Relaxed structures: Fm-3m Ni(111) on Fm-3m ZrO2(111)

7 cells of Ni(111) on 3 of ZrO2(111), with [2-31] along [1-21]; the film is strained by −4.1% and −4.1% in the plane and +4.5% along its normal. The learned potential PET-MAD placed the film on the substrate, for up to three pairs of terminations. DFT then relaxed up to 6 Å on each side of the interface, with the rest of the substrate held and the rest of the film rigid, and the same atoms of each slab alone.

The interface (Ni42O42Zr21), relaxed in r2SCAN+rVV10:
105
Lattice="0 6.2226 0 -5.3889 -3.1113 0 0 0 44.8" pbc="T T F"
O -5.386 -1.037 6.702
O -3.59 2.074 6.702
O -1.793 5.186 6.702
Zr -3.594 -0.008 7.496
Zr -1.798 3.103 7.496
Zr -0.002 6.214 7.496
O -5.387 1.035 8.236
O -1.794 1.035 8.236
O -3.591 4.146 8.236
O -3.592 -0.002 9.644
O -5.388 3.109 9.644
O -1.796 3.109 9.644
Zr -3.597 -2.076 10.39
Zr -1.801 1.035 10.39
Zr -0.004 4.146 10.39
O -5.388 -1.039 11.118
O -3.592 2.073 11.118
O -1.796 5.184 11.118
O -3.593 -2.074 12.588
O -1.796 1.037 12.588
O 0 4.148 12.588
Zr -1.796 -1.037 13.322
Zr -3.593 2.074 13.322
Zr 0 2.074 13.322
O -3.593 0 14.055
O 0 0 14.055
O -1.796 3.111 14.055
O -1.796 -1.037 15.522
O -3.593 2.074 15.522
O 0 2.074 15.522
Zr -3.593 0 16.255
Zr 0 0 16.255
Zr -1.796 3.111 16.255
O -3.593 -2.074 16.988
O -1.796 1.037 16.988
O 0 4.148 16.988
O -3.593 0 18.455
O 0 0 18.455
O -1.796 3.111 18.455
Zr -3.593 -2.074 19.188
Zr -1.796 1.037 19.188
Zr 0 4.148 19.188
O -1.796 -1.037 19.922
O -3.593 2.074 19.922
O 0 2.074 19.922
O -3.589 -2.072 21.379
O -1.797 1.034 21.405
O -0.004 4.145 21.382
Zr -3.583 2.089 22.119
Zr -0.016 2.073 22.119
Zr -1.787 5.17 22.122
O -5.352 3.096 22.847
O -3.624 -0.016 22.854
O -1.803 3.136 22.861
O -1.773 -0.983 24.291
O -0.063 2.028 24.298
O -3.558 2.06 24.311
Zr -3.612 -0.017 24.983
Zr -5.37 3.093 25.023
Zr -1.796 3.109 25.098
O -3.581 -2.039 25.675
O -0.002 4.117 25.694
O -1.812 1.027 25.914
Ni -3.693 -1.477 27.552
Ni -5.24 0.384 27.557
Ni -0.653 1.236 27.64
Ni -2.915 0.8 27.705
Ni -4.476 2.584 27.901
Ni -2.157 3.026 27.939
Ni -1.387 5.221 27.889
Ni -4.992 -1.007 29.622
Ni -2.693 -0.573 29.784
Ni -4.207 1.201 29.777
Ni -0.37 -0.104 29.862
Ni -1.903 1.653 29.858
Ni -3.454 3.446 29.883
Ni -1.119 3.883 29.869
Ni -3.973 -0.125 31.819
Ni -4.741 -2.328 31.87
Ni -1.664 0.322 31.88
Ni -3.198 2.1 31.882
Ni -0.876 2.546 31.86
Ni -2.426 4.331 31.885
Ni -0.108 4.77 31.88
Ni -3.713 -1.446 33.914
Ni -5.253 0.332 33.914
Ni -2.943 0.776 33.914
Ni -0.634 1.221 33.914
Ni -4.483 2.554 33.914
Ni -2.174 2.998 33.914
Ni -1.404 5.221 33.914
Ni -4.996 -1.002 36.008
Ni -2.687 -0.557 36.008
Ni -0.377 -0.113 36.008
Ni -4.227 1.221 36.008
Ni -1.917 1.665 36.008
Ni -3.457 3.443 36.008
Ni -1.147 3.887 36.008
Ni -4.74 -2.335 38.102
Ni -3.97 -0.113 38.102
Ni -1.66 0.332 38.102
Ni -3.2 2.11 38.102
Ni -0.891 2.554 38.102
Ni -2.43 4.332 38.102
Ni -0.121 4.776 38.102

The strained slab of Fm-3m Ni(111) alone (Ni42), relaxed in r2SCAN+rVV10:
42
Lattice="0 6.2226 0 -5.3889 -3.1113 0 0 0 24" pbc="T T F"
Ni -3.709 -1.476 6.901
Ni -5.249 0.302 6.901
Ni -2.94 0.746 6.901
Ni -0.63 1.191 6.901
Ni -4.479 2.524 6.901
Ni -2.17 2.969 6.901
Ni -1.4 5.191 6.901
Ni -4.996 -1.032 8.938
Ni -2.687 -0.587 8.938
Ni -0.377 -0.143 8.938
Ni -4.227 1.191 8.938
Ni -1.917 1.635 8.938
Ni -3.457 3.413 8.938
Ni -1.147 3.857 8.938
Ni -4.739 -2.367 10.991
Ni -3.969 -0.144 10.991
Ni -1.66 0.3 10.991
Ni -3.199 2.078 10.991
Ni -0.89 2.523 10.991
Ni -2.429 4.3 10.991
Ni -0.12 4.745 10.991
Ni -3.711 -1.477 13.047
Ni -5.251 0.301 13.047
Ni -2.941 0.745 13.047
Ni -0.632 1.19 13.047
Ni -4.481 2.523 13.047
Ni -2.171 2.967 13.047
Ni -1.402 5.19 13.047
Ni -4.994 -1.033 15.14
Ni -2.685 -0.588 15.14
Ni -0.375 -0.144 15.14
Ni -4.224 1.19 15.14
Ni -1.915 1.634 15.14
Ni -3.454 3.412 15.14
Ni -1.145 3.856 15.14
Ni -4.738 -2.366 17.234
Ni -3.968 -0.144 17.234
Ni -1.658 0.301 17.234
Ni -3.198 2.079 17.234
Ni -0.888 2.523 17.234
Ni -2.428 4.301 17.234
Ni -0.118 4.745 17.234
